Relaxed point defects in Ba2MgSe3 (Pnma)

Each is one defect in a periodic cell, named by the atoms that it adds and removes. Nearby atoms may have rearranged, and its site needn't be the most stable one. Unless it was free, the lattice is the bulk crystal's, which may come from another functional.

One Mg vacancy (Ba48Mg23Se72, charge -2), relaxed in r2SCAN+rVV10:
143
Lattice="9.1995 -13.4338 0 9.1995 13.4338 0 0 0 17.8233" pbc="T T T"
Ba 7.045 -7.861 0.809
Ba 6.997 -3.364 0.805
Ba 16.256 1.118 0.8
Ba 6.997 5.6 0.805
Ba 7.044 10.096 0.809
Ba 6.715 1.118 0.873
Se 10.341 -7.783 1.303
Se 10.341 -3.357 1.293
Se 1.009 1.118 1.272
Se 10.309 1.118 1.301
Se 10.34 5.593 1.293
Se 10.34 10.018 1.303
Se 4.658 -1.299 1.743
Se 4.658 3.534 1.744
Se 4.67 -5.671 1.75
Se 13.87 -5.528 1.751
Se 13.845 -1.108 1.752
Se 13.844 3.344 1.752
Mg 12.673 -7.764 2.349
Mg 3.472 -3.434 2.348
Mg 12.628 1.118 2.344
Mg 12.645 -3.333 2.358
Mg 12.645 5.569 2.358
Ba 10.089 -10.177 3.751
Ba 9.932 -5.596 3.816
Ba 9.922 -1.117 3.8
Ba 0.889 -1.021 3.751
Ba 9.921 3.353 3.801
Ba 9.931 7.832 3.816
Se 7.564 -7.87 4.06
Se 7.53 -3.358 4.074
Se 7.54 1.118 4.073
Se 16.739 1.118 4.079
Se 7.53 5.595 4.074
Se 7.563 10.107 4.06
Se 12.124 -7.774 4.87
Se 2.924 -3.424 4.869
Se 12.13 -3.341 4.869
Se 12.132 1.118 4.864
Se 12.13 5.578 4.868
Ba 5.245 -1.069 5.015
Ba 5.245 3.305 5.016
Ba 5.36 -5.612 5.106
Ba 14.56 -5.585 5.107
Ba 14.568 -1.112 5.106
Se 2.864 1.118 5.061
Ba 14.569 3.349 5.106
Mg 8.059 -7.852 6.561
Mg 8.038 -3.338 6.567
Mg 8.037 1.118 6.577
Mg 17.283 1.118 6.563
Mg 8.037 5.574 6.567
Mg 8.059 10.088 6.561
Se 9.236 -10.066 7.21
Se 9.236 -5.593 7.182
Se 9.268 -1.116 7.179
Se 9.268 3.353 7.179
Se 9.235 7.83 7.182
Se 9.236 12.303 7.21
Se 5.743 -7.838 7.633
Se 5.734 -3.35 7.626
Se 14.943 -3.359 7.633
Se 14.955 1.118 7.64
Se 5.734 5.587 7.626
Se 5.756 1.118 7.654
Ba 11.621 -7.855 8.12
Ba 11.619 -3.361 8.122
Ba 2.421 -3.342 8.119
Ba 11.63 1.118 8.123
Ba 11.619 5.598 8.121
Ba 2.412 1.118 8.174
Ba 6.777 -5.592 9.693
Ba 6.769 -1.117 9.696
Ba 15.997 -1.122 9.703
Ba 6.769 3.353 9.696
Ba 15.997 3.358 9.703
Ba 6.777 7.829 9.693
Se 12.653 -5.598 10.202
Se 3.46 -1.141 10.237
Se 12.656 -1.121 10.206
Se 3.461 3.377 10.236
Se 12.656 3.358 10.206
Se 12.653 7.835 10.201
Se 9.153 -12.316 10.725
Se 9.153 -7.835 10.689
Se 9.145 -3.356 10.675
Se 9.148 1.118 10.68
Se 9.144 5.593 10.675
Se 9.153 10.071 10.688
Mg 10.357 -10.071 11.312
Mg 10.347 -5.593 11.27
Mg 1.158 -1.127 11.311
Mg 10.345 -1.118 11.27
Mg 10.345 3.355 11.27
Mg 10.347 7.829 11.27
Ba 3.86 -3.37 12.732
Ba 13.063 -3.353 12.718
Ba 3.855 1.118 12.732
Ba 13.06 1.118 12.722
Ba 3.86 5.605 12.732
Ba 13.062 5.589 12.718
Se 6.282 -5.614 12.958
Se 6.275 -1.125 12.973
Se 15.476 -1.113 12.968
Se 15.476 3.349 12.969
Se 6.275 3.36 12.972
Se 6.282 7.85 12.958
Se 10.891 -10.07 13.819
Se 10.869 -5.582 13.774
Se 1.691 -1.128 13.819
Se 10.863 -1.119 13.778
Se 10.863 3.355 13.778
Se 10.868 7.818 13.774
Ba 8.473 -7.847 14.046
Ba 8.473 10.084 14.046
Ba 8.483 -12.316 14.075
Ba 8.445 -3.356 14.05
Ba 8.439 1.118 14.063
Ba 8.445 5.592 14.05
Mg 5.754 -5.618 15.472
Mg 5.743 -1.137 15.49
Mg 14.943 -1.118 15.481
Mg 5.743 3.372 15.49
Mg 14.944 3.355 15.481
Mg 5.754 7.854 15.471
Se 4.551 -3.391 16.039
Se 4.545 1.118 16.032
Se 4.552 5.627 16.039
Se 13.733 -3.351 16.064
Se 13.726 1.118 16.062
Se 13.733 5.587 16.064
Se 8.045 -10.059 16.528
Se 8.058 -5.615 16.535
Se 17.244 -1.139 16.528
Se 8.058 7.85 16.535
Se 8.034 -1.092 16.572
Se 8.034 3.328 16.572
Ba 11.383 -5.599 17.041
Ba 11.382 7.834 17.04
Ba 11.35 -1.11 17.054
Ba 11.35 3.346 17.054
Ba 11.423 -10.13 17.197
Ba 2.223 -1.068 17.197
